Relaxed surfaces of Cu2Mn3O8 (C2/m)

Miller indices refer to the conventional cell with roughly a = 9.7 Å, b = 5.6 Å, c = 4.9 Å, beta = 103.3°. A slab's termination, or an adsorbate's site, needn't be the most stable one. Unless it was free, the lattice is the bulk crystal's, which may come from another functional.

A (100) slab with CO added as an adsorbate (1 C, 4 Cu, 6 Mn and 17 O atoms), relaxed in r2SCAN+U with the first 8 atoms held:
28
Lattice="4.934 0 0 0 5.6356 0 0 0 23.0961" pbc="T T F"
Cu 1.489 5.543 6.624
O 2.529 4.068 6.841
O 4.624 0.058 6.865
O 2.404 1.481 6.91
O 4.878 2.83 6.988
Mn 1.567 2.82 7.9
Mn 3.97 1.389 7.956
Mn 4.013 4.259 7.952
O 3.295 0.002 8.95
O 3.17 2.836 8.906
O 0.697 4.14 9.037
O 0.664 1.549 9.059
Cu 1.484 0.033 10.006
Cu 0.746 2.848 10.598
O 1.552 1.313 11.543
O 1.572 4.371 11.524
O 3.86 2.833 11.615
O 4.01 0.02 11.683
Mn 3.17 1.463 12.633
Mn 3.176 4.21 12.624
Mn 0.676 0.023 12.685
O 2.3 0.017 13.608
O 4.69 1.292 13.698
O 2.487 2.861 13.665
O 4.769 4.291 13.667
Cu 0.662 2.85 14.434
C 1.119 1.941 16
O 1.394 1.329 16.907

A (100) slab with CO added as an adsorbate (1 C, 4 Cu, 6 Mn and 17 O atoms, net moment 1.9 μB), relaxed in r2SCAN+U with the first 8 atoms held:
28
Lattice="4.934 0 0 0 5.6356 0 0 0 23.0961" pbc="T T F"
Cu 1.489 5.543 6.624
O 2.529 4.068 6.841
O 4.624 0.058 6.865
O 2.404 1.481 6.91
O 4.878 2.83 6.988
Mn 1.567 2.82 7.9
Mn 3.97 1.389 7.956
Mn 4.013 4.259 7.952
O 3.17 2.836 8.916
O 3.297 0 8.957
O 0.698 4.138 9.046
O 0.661 1.537 9.052
Cu 1.482 0.008 10.017
Cu 0.781 2.803 10.56
O 1.605 1.299 11.511
O 1.47 4.318 11.58
O 3.885 2.805 11.687
O 3.899 5.546 11.752
Mn 3.141 1.435 12.626
Mn 3.01 4.105 12.577
Mn 0.574 0.014 12.756
O 2.301 2.746 13.622
O 4.635 1.298 13.743
O 2.364 5.504 13.87
O 4.207 4.362 14.219
Cu 0.565 2.891 14.285
C 3.28 5.091 14.86
O 3.178 5.339 16.01

A (100) slab with CO added as an adsorbate (1 C, 4 Cu, 6 Mn and 17 O atoms), relaxed in r2SCAN+U with the first 8 atoms held:
28
Lattice="4.934 0 0 0 5.6356 0 0 0 23.0961" pbc="T T F"
Cu 1.489 5.543 6.624
O 2.529 4.068 6.841
O 4.624 0.058 6.865
O 2.404 1.481 6.91
O 4.878 2.83 6.988
Mn 1.567 2.82 7.9
Mn 3.97 1.389 7.956
Mn 4.013 4.259 7.952
O 3.17 2.836 8.907
O 3.295 0.002 8.95
O 0.698 4.139 9.038
O 0.665 1.548 9.059
Cu 1.485 0.031 10.007
Cu 0.748 2.846 10.597
O 1.554 1.313 11.544
O 1.574 4.367 11.524
O 3.863 2.829 11.616
O 4.014 0.016 11.684
Mn 3.173 1.46 12.634
Mn 3.179 4.206 12.625
Mn 0.679 0.02 12.685
O 2.303 0.014 13.61
O 4.692 1.287 13.699
O 2.491 2.857 13.667
O 4.773 4.285 13.665
Cu 0.664 2.844 14.43
C 1.137 1.925 15.977
O 1.441 1.281 16.851

A (100) slab with H2O added as an adsorbate (4 Cu, 2 H, 6 Mn and 17 O atoms), relaxed in r2SCAN+U with the first 8 atoms held:
29
Lattice="4.934 0 0 0 5.6356 0 0 0 23.0961" pbc="T T F"
Cu 1.489 5.543 6.624
O 2.529 4.068 6.841
O 4.624 0.058 6.865
O 2.404 1.481 6.91
O 4.878 2.83 6.988
Mn 1.567 2.82 7.9
Mn 3.97 1.389 7.956
Mn 4.013 4.259 7.952
O 3.171 2.836 8.908
O 3.295 0.002 8.951
O 0.696 4.14 9.038
O 0.665 1.548 9.057
Cu 1.486 0.029 10.004
Cu 0.748 2.849 10.589
O 1.552 1.317 11.538
O 1.57 4.37 11.53
O 4.011 0.021 11.697
O 3.88 2.819 11.651
Mn 3.111 1.462 12.608
Mn 3.194 4.201 12.649
Mn 0.676 5.599 12.688
O 2.305 0.015 13.61
O 2.432 2.846 13.653
O 4.755 4.351 13.701
O 4.729 1.325 13.762
H 4.427 0.969 14.617
Cu 0.847 2.992 14.622
O 4.913 2.596 16.132
H 4.571 3.324 16.662

A (100) slab with H2O added as an adsorbate (4 Cu, 2 H, 6 Mn and 17 O atoms), relaxed in r2SCAN+U with the first 8 atoms held:
29
Lattice="4.934 0 0 0 5.6356 0 0 0 23.0961" pbc="T T F"
Cu 1.489 5.543 6.624
O 2.529 4.068 6.841
O 4.624 0.058 6.865
O 2.404 1.481 6.91
O 4.878 2.83 6.988
Mn 1.567 2.82 7.9
Mn 3.97 1.389 7.956
Mn 4.013 4.259 7.952
O 3.171 2.836 8.907
O 3.294 0.002 8.95
O 0.697 4.139 9.04
O 0.666 1.547 9.056
Cu 1.481 0.031 10.014
Cu 0.749 2.849 10.586
O 1.522 1.318 11.549
O 1.559 4.373 11.546
O 3.847 2.84 11.624
O 3.984 0.014 11.686
Mn 3.146 1.464 12.62
Mn 3.175 4.203 12.641
Mn 0.642 0.012 12.686
O 2.27 0.038 13.641
O 4.632 1.278 13.705
O 2.504 2.866 13.69
O 4.761 4.287 13.694
Cu 0.692 2.786 14.314
H 1.903 0.903 15.136
O 1.373 1.496 15.731
H 0.593 0.961 15.926

A (100) slab (4 Cu, 6 Mn and 16 O atoms), relaxed in r2SCAN+U with the first 8 atoms held:
26
Lattice="4.934 0 0 0 5.6356 0 0 0 23.0961" pbc="T T F"
Cu 1.489 5.543 6.624
O 2.529 4.068 6.841
O 4.624 0.058 6.865
O 2.404 1.481 6.91
O 4.878 2.83 6.988
Mn 1.567 2.82 7.9
Mn 3.97 1.389 7.956
Mn 4.013 4.259 7.952
O 3.171 2.836 8.908
O 3.293 0.002 8.951
O 0.698 4.141 9.038
O 0.666 1.546 9.057
Cu 1.481 0.032 10.017
Cu 0.744 2.848 10.581
O 1.557 4.365 11.54
O 1.528 1.324 11.559
O 3.867 2.82 11.646
O 3.985 0.016 11.687
Mn 3.147 1.44 12.643
Mn 3.187 4.205 12.638
Mn 0.655 0.001 12.696
O 2.279 0.013 13.606
O 2.535 2.873 13.729
O 4.749 4.296 13.686
O 4.63 1.248 13.755
Cu 0.735 2.725 13.973
